Relaxed structures from a DFT study of these cases:
- a Ga vacancy with added H near the interface of amorphous HfO2 on amorphous InGa3Zn2O8
- a Ga vacancy near the interface of amorphous HfO2 on amorphous InGa3Zn2O8

They can include metastable forms and reference structures, such as a clean host or a free molecule. Learned potentials proposed many of the starting structures, and made any amorphous part.

A periodic cell (Ga29HHf40In10O160Zn20, charge -1, net moment 1 μB), relaxed in r2SCAN:
260
Lattice="11 0 0 0 11 0 0 0 25.96" pbc="T T T"
O 6.292 8.385 0.009
Ga 0.85 4.834 0.186
O 0.611 1.315 0.365
Ga 1.8 9.339 0.535
O 4.42 5.821 0.629
O 4.311 0.004 0.659
O 0.527 8.028 0.802
O 10.259 5.82 0.949
O 3.454 8.483 0.877
Zn 4.81 1.911 1.015
In 9.719 2.413 1.077
O 7.687 9.962 1.323
Zn 7.276 0.821 1.738
O 1.82 5.477 1.668
O 7.116 5.764 1.779
Zn 7.046 7.928 1.786
In 9.77 9.804 1.813
O 1.022 10.346 1.92
Ga 1.398 1.272 2.117
Ga 4.495 9.756 2.074
O 3.158 2.009 2.162
O 6.307 2.495 2.208
Ga 0.523 6.751 2.262
O 8.986 7.758 2.291
O 0.588 3.008 2.364
In 3.498 6.728 2.381
O 9.334 0.859 2.499
Ga 8.895 5.607 2.51
O 8.943 3.713 2.567
Zn 2.604 3.814 2.678
Zn 5.961 4.392 2.674
O 5.225 8.05 2.841
O 5.748 10.994 3.02
O 1.742 7.829 3.116
O 4.203 4.88 3.36
O 10.59 5.795 3.55
O 3.324 10.141 3.451
Zn 4.05 0.975 3.68
Zn 7.804 2.684 3.743
Ga 1.504 9.624 3.709
Ga 0.114 4.041 3.858
O 10.303 9.605 3.938
O 1.177 0.735 4.051
O 8.182 6.045 4.267
In 10.106 0.724 4.538
O 1.855 4.238 4.537
In 9.047 7.937 4.471
Ga 6.729 10.64 4.51
Ga 5.432 7.867 4.698
O 7.095 8.874 4.678
O 6.512 3.706 4.782
O 3.476 6.897 4.863
O 8.018 0.986 4.955
O 10.181 2.933 5.007
Ga 3.393 5.056 5.136
O 3.697 1.942 5.238
Ga 7.238 5.197 5.548
O 1.6 9.298 5.569
O 5.925 6.448 5.721
O 5.902 0.223 6.037
In 1.924 1.196 6.005
Zn 5.089 2.935 6.049
Ga 2.763 8.027 6.113
O 4.575 8.698 6.308
O 9.702 7.889 6.42
O 10.829 0.277 6.555
Zn 0.02 9.251 6.723
Ga 7.48 1.109 6.847
Ga 10.444 3.368 6.788
O 4.069 4.527 6.767
Ga 4.749 10.357 7.142
O 8 5.123 7.227
O 10.597 5.119 7.206
O 1.06 2.606 7.281
O 6.325 2.422 7.438
Zn 5.676 7.256 7.405
O 3.034 10.984 7.392
O 9.106 2.268 7.56
Ga 9.178 6.566 7.62
O 2.038 7.468 7.697
O 8.348 10.69 7.753
Ga 9.944 0.586 8.234
Zn 0.856 5.936 8.34
O 7.419 7.572 8.268
O 5.796 10.281 8.628
In 7.709 3.623 8.739
Ga 4.214 4.697 8.682
O 0.364 9.798 8.679
Ga 7.489 9.365 8.828
O 4.556 6.697 8.856
Ga 2.173 10.306 8.894
Zn 1.784 2.612 8.981
Zn 5.421 1.712 9.131
O 3.765 2.91 9.107
O 10.272 6.924 9.081
O 5.989 4.651 9.43
Ga 2.877 7.407 9.416
O 2.412 5.467 9.528
O 3.471 9.191 9.57
O 7.242 1.879 9.769
O 1.933 0.746 9.955
Ga 10.707 8.51 9.965
O 9.925 1.001 10.061
O 8.958 9.228 10.122
In 6.362 6.611 10.162
H 9.583 4.917 10.342
O 9.077 4.082 10.391
O 6.487 8.793 10.501
O 1.396 7.824 10.597
Ga 4.925 9.933 10.572
O 4.811 0.754 10.669
O 1.304 3.091 10.777
Ga 8.291 1.194 11.011
Zn 0.47 0.346 11.111
In 3.284 2.014 11.203
Ga 1.907 4.875 11.29
O 8.035 6.174 11.388
Ga 7.954 9.095 11.671
O 3.527 4.036 11.767
O 0.144 5.193 11.754
O 5.075 6.654 11.831
O 0.045 9.549 11.841
In 10.492 3.126 12.032
O 7.709 10.858 12.205
O 4.682 9.458 12.339
Zn 7.985 4.441 12.37
O 8.392 2.284 12.507
Ga 4.803 5.029 12.524
Ga 1.162 8.062 12.477
O 0.048 1.228 12.817
O 2.155 6.371 12.846
O 2.913 0.956 12.942
O 6.273 4.139 13.133
Zn 5.726 8.028 13.1
O 7.696 7.997 13.071
Zn 10.336 10.388 13.431
O 10.68 7.446 13.479
Zn 3.558 10.217 13.589
O 1.102 3.545 13.655
O 9.478 4.43 13.705
Hf 0.286 5.51 13.8
O 2.177 8.695 14.006
Hf 7.454 0.984 14.062
Hf 1.621 1.744 14.221
O 4.254 5.279 14.357
Zn 9.014 7.533 14.472
Hf 3.188 6.974 14.665
O 8.881 10.745 14.695
O 5.778 2.066 14.791
O 4.984 7.975 14.896
O 0.471 10.729 15.004
Hf 5.597 4.042 15.129
O 8.582 2.223 15.314
O 1.67 5.759 15.345
O 6.129 10.655 15.251
O 3.151 2.522 15.516
O 3.226 10.698 15.467
O 10.065 5.984 15.619
O 7.211 5.111 15.666
Hf 9.058 4.209 15.802
O 0.595 1.945 15.983
O 8.005 8.04 16.019
Hf 9.939 0.84 16.125
Hf 4.629 0.977 16.14
Hf 1.583 9.481 16.139
Hf 6.171 8.9 16.377
O 2.767 7.763 16.574
O 0.012 8.133 16.707
O 10.938 4.082 16.971
Hf 0.654 6.205 17.033
O 5.354 3.987 17.134
Hf 1.883 2.998 17.181
O 5.5 7.213 17.541
O 10.063 10.392 17.517
O 5.976 1.227 17.64
O 8.422 4.273 17.717
Hf 9.126 8.497 17.716
Hf 6.796 5.609 17.849
O 4.901 9.763 17.841
O 9.52 1.825 17.905
O 3.502 1.858 17.911
O 7.456 9.663 17.93
O 2.096 10.19 17.869
O 2.158 4.864 17.994
Hf 3.701 8.095 18.421
O 8.23 6.852 18.628
O 1.06 1.898 18.687
Hf 5.272 2.831 18.858
Hf 10.077 3.645 18.872
O 10.739 5.765 18.863
O 1.669 7.544 18.967
Hf 6.401 10.941 19.229
Hf 10.048 0.424 19.285
Hf 2.654 0.529 19.343
O 6.089 4.75 19.496
O 10.125 8.442 19.526
O 3.851 6.463 19.665
O 6.921 2.086 19.827
Hf 1.777 5.653 19.897
O 4.624 0.939 20.004
O 3.255 9.439 20.068
O 8.342 10.805 20.13
O 8.856 4.528 20.238
O 0.762 10.794 20.179
O 0.698 3.964 20.348
Hf 9.456 6.5 20.42
O 9.835 2.098 20.48
O 4.154 3.45 20.454
Hf 0.957 8.779 20.492
O 6.125 9.741 20.939
O 2.353 1.614 21.171
Hf 4.726 5.333 21.213
O 0.395 6.805 21.233
Hf 7.622 3.273 21.288
O 8.039 7.674 21.298
Hf 0.55 2.336 21.522
O 2.641 5.601 21.726
Hf 8.093 9.611 21.812
Hf 4.347 9.058 21.864
O 10.25 9.478 21.917
Hf 4.195 2.031 22.034
O 6.635 4.902 22.01
O 5.284 7.191 22.032
O 2.26 8.447 22.133
O 6.215 2.154 22.508
O 9.146 5.719 22.456
O 4.212 10.978 22.52
O 4.229 3.996 22.926
O 8.678 2.838 22.963
Hf 7.25 6.658 22.959
O 0.451 3.489 23.137
Hf 1.604 6.761 23.062
O 0.409 0.939 23.218
O 7.237 8.68 23.512
O 8.661 10.757 23.485
Hf 10.648 10.153 23.73
Hf 9.615 4.406 23.913
O 0.282 8.193 23.948
O 3.154 1.72 24.026
O 4.265 8.95 23.991
O 3.099 6.383 24.335
Hf 7.093 2.193 24.408
O 0.303 5.791 24.521
O 5.811 5.957 24.462
Hf 3.914 10.871 24.564
O 6.063 0.306 24.666
Hf 1.247 2.177 24.654
Hf 4.127 4.5 24.832
O 8.476 6.462 24.752
O 1.907 10.287 24.94
O 8.022 3.889 25.125
Hf 7.491 9.969 25.161
Hf 4.639 7.461 25.316
O 5.416 3.005 25.414
Hf 10.162 7.347 25.398
O 10.66 3.485 25.525
O 2.312 3.819 25.47
O 9.591 9.405 25.51
O 8.212 1.234 25.864
Zn 7.109 5.403 25.877

A periodic cell (Ga29HHf40In10O160Zn20, charge -2), relaxed in r2SCAN:
260
Lattice="11 0 0 0 11 0 0 0 25.96" pbc="T T T"
O 6.295 8.393 0.012
Ga 0.847 4.835 0.187
O 0.617 1.32 0.361
Ga 1.815 9.335 0.532
O 4.422 5.83 0.618
O 4.342 0.002 0.658
O 0.543 8.021 0.795
O 10.267 5.819 0.949
O 3.468 8.483 0.879
Zn 4.83 1.916 1.014
In 9.722 2.408 1.076
O 7.699 9.965 1.324
O 1.835 5.478 1.66
Zn 7.289 0.819 1.761
O 7.129 5.765 1.789
Zn 7.065 7.928 1.785
In 9.782 9.803 1.816
O 1.029 10.343 1.906
Ga 1.408 1.272 2.115
O 3.17 2.009 2.15
Ga 4.524 9.752 2.074
O 6.316 2.479 2.216
Ga 0.539 6.747 2.258
O 9.004 7.756 2.292
O 0.602 3.012 2.358
In 3.52 6.725 2.386
O 9.352 0.853 2.503
Ga 8.907 5.597 2.52
O 8.939 3.705 2.556
Zn 2.628 3.816 2.665
Zn 6.013 4.374 2.726
O 5.254 8.046 2.837
O 5.773 10.978 3.046
O 1.756 7.823 3.118
O 4.231 4.872 3.349
O 3.333 10.147 3.424
O 10.609 5.786 3.543
Zn 4.077 0.976 3.664
Ga 1.518 9.621 3.697
Zn 7.865 2.671 3.786
Ga 0.15 4.039 3.865
O 10.341 9.591 3.932
O 1.195 0.729 4.035
O 8.208 6.03 4.283
O 1.89 4.257 4.519
In 9.082 7.921 4.477
Ga 6.764 10.642 4.54
In 10.133 0.706 4.553
Ga 5.491 7.842 4.692
O 7.139 8.871 4.671
O 6.545 3.724 4.76
O 3.53 6.897 4.838
O 8.055 0.983 4.971
O 10.198 2.927 4.994
Ga 3.432 5.055 5.129
O 3.721 1.917 5.236
Ga 7.295 5.174 5.598
O 1.662 9.316 5.562
O 5.988 6.443 5.744
In 1.968 1.103 6.005
Zn 5.118 2.919 6.035
O 5.951 0.232 6.069
Ga 2.83 8.038 6.095
O 4.635 8.7 6.271
O 9.772 7.848 6.405
O 10.884 0.245 6.544
Zn 0.084 9.212 6.738
Ga 10.507 3.338 6.78
O 4.113 4.529 6.752
Ga 7.529 1.096 6.914
O 1.132 2.57 7.235
O 10.703 5.085 7.18
Ga 4.812 10.334 7.154
O 8.097 5.058 7.259
O 6.39 2.47 7.393
Zn 5.765 7.305 7.41
O 3.109 10.965 7.424
O 9.179 2.24 7.555
Ga 9.268 6.519 7.625
O 2.152 7.463 7.685
O 8.43 10.614 7.679
Ga 9.995 0.542 8.234
Zn 0.964 5.908 8.32
O 7.506 7.528 8.282
O 5.853 10.126 8.614
Ga 4.312 4.714 8.669
O 0.486 9.767 8.654
In 7.801 3.523 8.819
Ga 7.595 9.335 8.825
Zn 1.888 2.596 8.918
O 4.667 6.705 8.857
O 10.418 6.921 9.007
Ga 2.262 10.316 8.951
Zn 5.457 1.766 9.109
O 3.842 2.934 9.077
O 6.081 4.612 9.433
Ga 2.971 7.42 9.42
O 7.314 1.547 9.545
O 2.527 5.505 9.518
O 3.543 9.194 9.653
Ga 10.821 8.48 9.922
O 1.975 0.777 9.965
O 9.999 0.913 10.026
O 9.073 9.12 10.062
In 6.45 6.597 10.167
O 6.618 8.819 10.545
O 4.815 0.763 10.598
O 1.474 7.831 10.61
Ga 5.047 9.948 10.576
O 1.468 3.179 10.694
O 8.927 3.347 10.675
Ga 8.355 1.407 11.017
Zn 0.5 0.332 11.116
In 3.344 2.054 11.211
Ga 2.036 4.967 11.298
O 8.043 5.944 11.328
O 3.651 4.088 11.745
O 0.247 5.27 11.707
Ga 8.129 9.138 11.652
In 10.673 3.239 11.812
O 5.099 6.756 11.815
O 0.096 9.57 11.871
H 8.098 6.609 12.047
O 8.241 10.851 12.247
Zn 7.966 4.17 12.305
O 4.907 9.641 12.409
Ga 1.17 8.092 12.488
O 7.624 2.157 12.598
Ga 4.83 5.151 12.568
O 10.937 1.351 12.755
O 2.223 6.405 12.845
O 2.847 0.944 12.896
O 7.814 8.017 13.049
Zn 5.831 8.092 13.102
O 6.316 4.384 13.258
Zn 10.133 10.53 13.324
O 10.707 7.415 13.465
O 1.214 3.571 13.559
Zn 3.581 10.238 13.565
O 9.538 4.296 13.672
Hf 0.289 5.475 13.765
O 2.201 8.728 13.998
Hf 7.339 0.957 14.14
Hf 1.553 1.746 14.176
O 4.19 5.275 14.397
Zn 9.075 7.6 14.515
Hf 3.186 6.999 14.676
O 5.673 2.101 14.835
O 8.801 10.719 14.812
O 5.007 7.96 14.875
O 0.41 10.766 14.936
Hf 5.584 4.082 15.14
O 8.488 2.22 15.343
O 1.639 5.781 15.333
O 5.988 10.645 15.285
O 3.159 10.723 15.441
O 3.053 2.498 15.525
O 10.03 5.976 15.574
O 7.206 5.141 15.722
Hf 9.022 4.205 15.766
O 0.498 2.011 15.918
O 7.981 8.047 16.034
Hf 9.883 0.845 16.118
Hf 1.533 9.525 16.091
Hf 4.542 0.999 16.158
Hf 6.144 8.899 16.388
O 2.741 7.809 16.564
O 10.967 8.136 16.676
O 10.898 4.106 16.967
Hf 0.603 6.205 17.004
Hf 1.815 3.001 17.155
O 5.331 4.029 17.16
O 5.474 7.22 17.544
O 10.08 10.402 17.523
O 5.922 1.24 17.646
O 8.412 4.278 17.72
Hf 9.106 8.527 17.714
O 2.066 10.226 17.835
O 9.467 1.83 17.913
O 3.454 1.895 17.926
Hf 6.791 5.617 17.856
O 7.439 9.699 17.922
O 4.877 9.761 17.875
O 2.121 4.87 17.973
Hf 3.671 8.106 18.409
O 8.219 6.873 18.631
O 0.997 1.888 18.662
Hf 5.242 2.85 18.854
Hf 10.04 3.652 18.863
O 10.721 5.778 18.863
O 1.647 7.559 18.963
Hf 6.376 10.96 19.227
Hf 10.033 0.442 19.278
Hf 2.62 0.534 19.334
O 6.087 4.753 19.519
O 10.111 8.456 19.526
O 3.828 6.468 19.657
O 6.892 2.095 19.826
Hf 1.757 5.66 19.876
O 4.592 0.948 20.007
O 3.216 9.452 20.064
O 8.325 10.816 20.132
O 8.84 4.544 20.244
O 0.745 10.804 20.184
O 0.683 3.969 20.338
Hf 9.445 6.516 20.414
O 9.808 2.112 20.485
O 4.131 3.465 20.455
Hf 0.944 8.788 20.49
O 6.107 9.755 20.944
O 2.327 1.633 21.163
Hf 4.71 5.346 21.21
O 0.382 6.816 21.231
Hf 7.596 3.29 21.279
O 8.022 7.686 21.296
Hf 0.526 2.353 21.517
O 2.622 5.606 21.714
Hf 8.079 9.623 21.808
Hf 4.328 9.069 21.857
O 10.235 9.482 21.919
Hf 4.175 2.039 22.023
O 6.619 4.915 22.022
O 5.269 7.204 22.029
O 2.249 8.453 22.136
O 6.197 2.164 22.506
O 9.137 5.735 22.459
O 4.19 10.986 22.516
O 4.215 4.008 22.924
O 8.658 2.857 22.958
Hf 7.246 6.667 22.96
O 0.435 3.499 23.135
Hf 1.597 6.763 23.054
O 0.401 0.943 23.22
O 7.241 8.687 23.519
O 8.656 10.767 23.485
Hf 10.639 10.157 23.726
Hf 9.602 4.418 23.916
O 0.275 8.197 23.946
O 3.148 1.727 24.024
O 4.27 8.962 23.986
O 3.099 6.394 24.326
Hf 7.09 2.198 24.401
O 0.3 5.795 24.519
O 5.813 5.965 24.462
Hf 1.241 2.184 24.648
Hf 3.918 10.881 24.564
O 6.065 0.311 24.65
Hf 4.123 4.509 24.83
O 8.476 6.46 24.758
O 1.921 10.288 24.942
O 8.016 3.891 25.131
Hf 7.493 9.981 25.166
Hf 4.642 7.471 25.31
O 5.413 3.012 25.407
Hf 10.163 7.351 25.4
O 10.654 3.487 25.523
O 2.308 3.826 25.461
O 9.594 9.409 25.509
O 8.208 1.233 25.861
Zn 7.101 5.403 25.888

A periodic cell (Ga29HHf40In10O160Zn20, charge +1, net moment 1 μB), relaxed in r2SCAN:
260
Lattice="11 0 0 0 11 0 0 0 25.96" pbc="T T T"
Ga 0.881 4.849 0.199
O 0.613 1.309 0.345
Ga 1.822 9.337 0.54
O 4.29 10.989 0.644
O 4.515 5.74 0.723
O 0.618 7.974 0.767
O 10.27 5.819 0.943
O 3.469 8.461 0.901
Zn 4.764 1.891 0.981
In 9.71 2.452 1.065
O 7.689 9.97 1.332
Zn 7.27 0.864 1.718
O 1.829 5.5 1.694
O 7.174 5.872 1.688
Zn 7.094 7.972 1.782
In 9.777 9.842 1.824
O 1.013 10.345 1.906
Ga 1.377 1.288 2.099
O 3.137 2.017 2.147
O 6.218 2.622 2.132
Zn 5.713 4.581 2.097
Ga 4.5 9.773 2.08
O 0.567 3.027 2.345
Ga 0.493 6.771 2.271
O 9.073 7.796 2.292
In 3.452 6.776 2.449
O 9.323 0.883 2.458
O 8.889 3.726 2.547
Ga 8.89 5.61 2.499
Zn 2.619 3.827 2.677
O 5.228 8.077 2.841
O 5.748 0.063 2.972
O 1.681 7.863 3.158
O 4.218 4.904 3.357
O 3.32 10.157 3.448
Zn 7.555 2.857 3.627
O 10.568 5.795 3.558
Zn 4.018 0.998 3.677
Ga 1.476 9.673 3.716
Ga 0.132 4.057 3.851
O 1.153 0.76 4.03
O 10.291 9.659 3.973
O 8.127 6.097 4.215
Ga 6.732 10.652 4.449
In 10.064 0.806 4.493
O 1.865 4.24 4.534
In 9.065 7.956 4.467
Ga 5.445 7.899 4.689
O 7.103 8.892 4.654
O 3.445 6.912 4.844
O 7.991 0.997 4.908
O 10.216 2.964 5.014
O 6.572 3.608 5.054
Ga 3.401 5.07 5.119
O 3.657 1.956 5.238
Ga 7.203 5.237 5.495
O 1.599 9.365 5.584
O 5.884 6.473 5.723
O 5.877 0.2 5.979
In 1.874 1.243 5.991
Zn 5.023 2.939 6.084
Ga 2.729 8.049 6.081
O 4.542 8.712 6.297
O 9.687 7.922 6.445
O 10.783 0.329 6.533
Ga 7.446 1.1 6.747
Zn 10.985 9.321 6.676
Ga 10.413 3.411 6.782
O 4.01 4.553 6.781
Ga 4.718 10.382 7.105
O 7.995 5.206 7.171
O 0.997 2.613 7.319
O 10.57 5.148 7.262
O 3.027 0.062 7.391
Zn 5.616 7.283 7.396
O 6.235 2.301 7.476
O 9.046 2.324 7.543
Ga 9.192 6.588 7.64
O 1.999 7.487 7.672
O 8.308 10.758 7.781
Ga 9.924 0.65 8.204
Zn 0.847 5.978 8.339
O 7.394 7.582 8.301
In 7.551 3.661 8.514
O 5.762 10.257 8.607
Ga 4.133 4.734 8.675
O 0.344 9.883 8.673
Ga 7.465 9.396 8.813
O 4.516 6.79 8.895
Ga 2.15 10.411 8.878
Zn 1.742 2.69 8.999
Zn 5.439 1.642 9.132
O 3.733 2.925 9.107
O 10.24 6.968 9.161
O 5.921 4.724 9.288
Ga 2.825 7.478 9.38
O 2.389 5.515 9.546
O 3.398 9.255 9.569
O 7.161 2.183 9.921
Ga 10.689 8.615 9.95
O 1.918 0.83 9.98
O 9.914 1.09 10.047
In 6.374 6.622 10.064
O 8.926 9.324 10.122
O 8.811 4.448 10.259
O 6.472 8.79 10.516
O 1.354 7.85 10.589
Ga 4.886 9.898 10.559
O 4.836 0.719 10.658
O 1.274 3.214 10.799
Ga 8.271 1.281 10.956
O 8.108 5.28 11.039
H 10.572 5.835 11.001
Zn 0.46 0.4 11.12
In 3.354 2.073 11.126
Ga 1.971 4.946 11.349
O 3.608 4.097 11.698
O 0.035 5.289 11.658
Ga 7.913 9.251 11.672
O 0.036 9.602 11.826
O 5.555 6.474 11.938
In 10.581 3.07 12.119
O 7.559 0.009 12.157
O 4.57 9.343 12.307
O 8.618 2.317 12.441
Ga 1.181 8.119 12.456
Ga 4.927 4.927 12.571
Zn 7.884 4.152 12.762
O 2.122 6.361 12.777
O 3.119 1.127 12.932
O 0.277 1.214 12.925
Zn 5.792 8.047 13.099
O 7.768 8.131 13.052
O 6.148 3.752 13.266
O 10.683 7.468 13.429
Zn 10.404 10.448 13.448
O 1.176 3.726 13.471
Zn 3.533 10.29 13.529
O 9.526 4.407 13.726
Hf 0.235 5.578 13.881
O 2.2 8.692 13.984
Hf 7.372 0.937 14.114
Hf 1.89 1.995 14.202
O 4.291 5.298 14.311
Zn 9.073 7.737 14.454
Hf 3.2 6.96 14.638
O 8.848 10.766 14.629
O 5.001 7.922 14.868
O 5.72 1.892 15.035
O 0.258 10.454 15.158
O 6.202 10.5 15.194
O 8.579 2.209 15.287
Hf 5.288 3.834 15.288
O 1.658 5.768 15.315
O 3.028 10.941 15.334
O 3.196 2.945 15.501
O 10.071 5.943 15.633
O 7.082 4.928 15.701
Hf 8.968 4.188 15.834
O 0.732 1.859 15.861
O 8.092 8.004 16.04
Hf 9.977 0.826 16.08
Hf 1.602 9.44 16.143
Hf 4.73 0.569 16.322
Hf 6.216 8.738 16.352
O 2.763 7.694 16.552
O 0.024 8.099 16.791
O 10.981 4.022 16.961
Hf 0.668 6.177 17.058
Hf 1.901 2.985 17.206
O 5.286 4.003 17.272
O 4.736 9.751 17.403
O 9.921 10.398 17.531
O 5.521 7.181 17.569
O 6.064 1.144 17.733
O 3.537 1.757 17.849
O 8.445 4.266 17.752
Hf 9.115 8.482 17.788
O 9.61 1.849 17.856
Hf 6.79 5.537 17.893
O 2.111 10.152 17.87
O 2.176 4.847 17.991
O 7.342 9.554 18.024
Hf 3.697 8.047 18.41
O 1.09 1.806 18.672
O 8.225 6.807 18.658
Hf 5.3 2.761 18.907
Hf 10.126 3.633 18.884
O 10.77 5.742 18.872
O 1.715 7.531 19.005
Hf 10.194 0.459 19.238
Hf 2.719 0.478 19.351
Hf 6.597 10.995 19.37
O 6.177 4.664 19.574
O 3.887 6.392 19.632
O 10.139 8.392 19.564
O 7.008 2.066 19.864
Hf 1.824 5.632 19.92
O 4.694 0.926 20.017
O 3.492 9.418 19.987
O 8.909 4.496 20.25
O 0.85 10.727 20.175
O 8.502 10.802 20.153
O 0.775 3.925 20.32
Hf 9.475 6.465 20.44
O 9.917 2.086 20.463
O 4.165 3.427 20.456
Hf 0.928 8.736 20.54
O 6.245 9.793 21.017
O 2.392 1.582 21.15
Hf 4.759 5.31 21.224
Hf 7.639 3.31 21.314
O 0.424 6.755 21.268
O 8.098 7.678 21.32
Hf 0.6 2.325 21.54
O 2.694 5.606 21.744
Hf 4.429 9.046 21.854
Hf 8.207 9.613 21.858
O 5.338 7.188 21.994
O 10.346 9.457 21.96
Hf 4.216 2.011 22.054
O 6.644 4.903 22.067
O 2.334 8.43 22.08
O 9.154 5.688 22.44
O 6.232 2.151 22.507
O 4.231 10.956 22.516
O 4.244 3.982 22.923
O 8.704 2.837 22.963
Hf 7.283 6.676 22.955
O 0.488 3.499 23.133
Hf 1.664 6.765 23.085
O 0.468 0.946 23.22
O 7.3 8.693 23.523
O 8.748 10.76 23.516
Hf 10.742 10.161 23.783
Hf 9.656 4.406 23.909
O 3.186 1.708 24.029
O 0.359 8.194 23.96
O 4.308 8.911 24
Hf 7.108 2.195 24.406
O 3.132 6.368 24.398
O 0.343 5.789 24.513
O 5.823 5.972 24.471
Hf 3.935 10.845 24.552
O 6.081 0.297 24.658
Hf 1.277 2.196 24.665
O 8.537 6.471 24.711
Hf 4.155 4.492 24.817
O 1.918 10.267 24.929
O 8.068 3.876 25.136
Hf 7.532 9.986 25.168
O 5.434 3 25.398
Hf 10.216 7.355 25.4
Hf 4.67 7.461 25.363
O 10.697 3.496 25.525
O 2.349 3.823 25.489
O 9.649 9.408 25.537
Zn 7.21 5.45 25.806
O 8.203 1.23 25.871
O 6.32 8.399 25.955
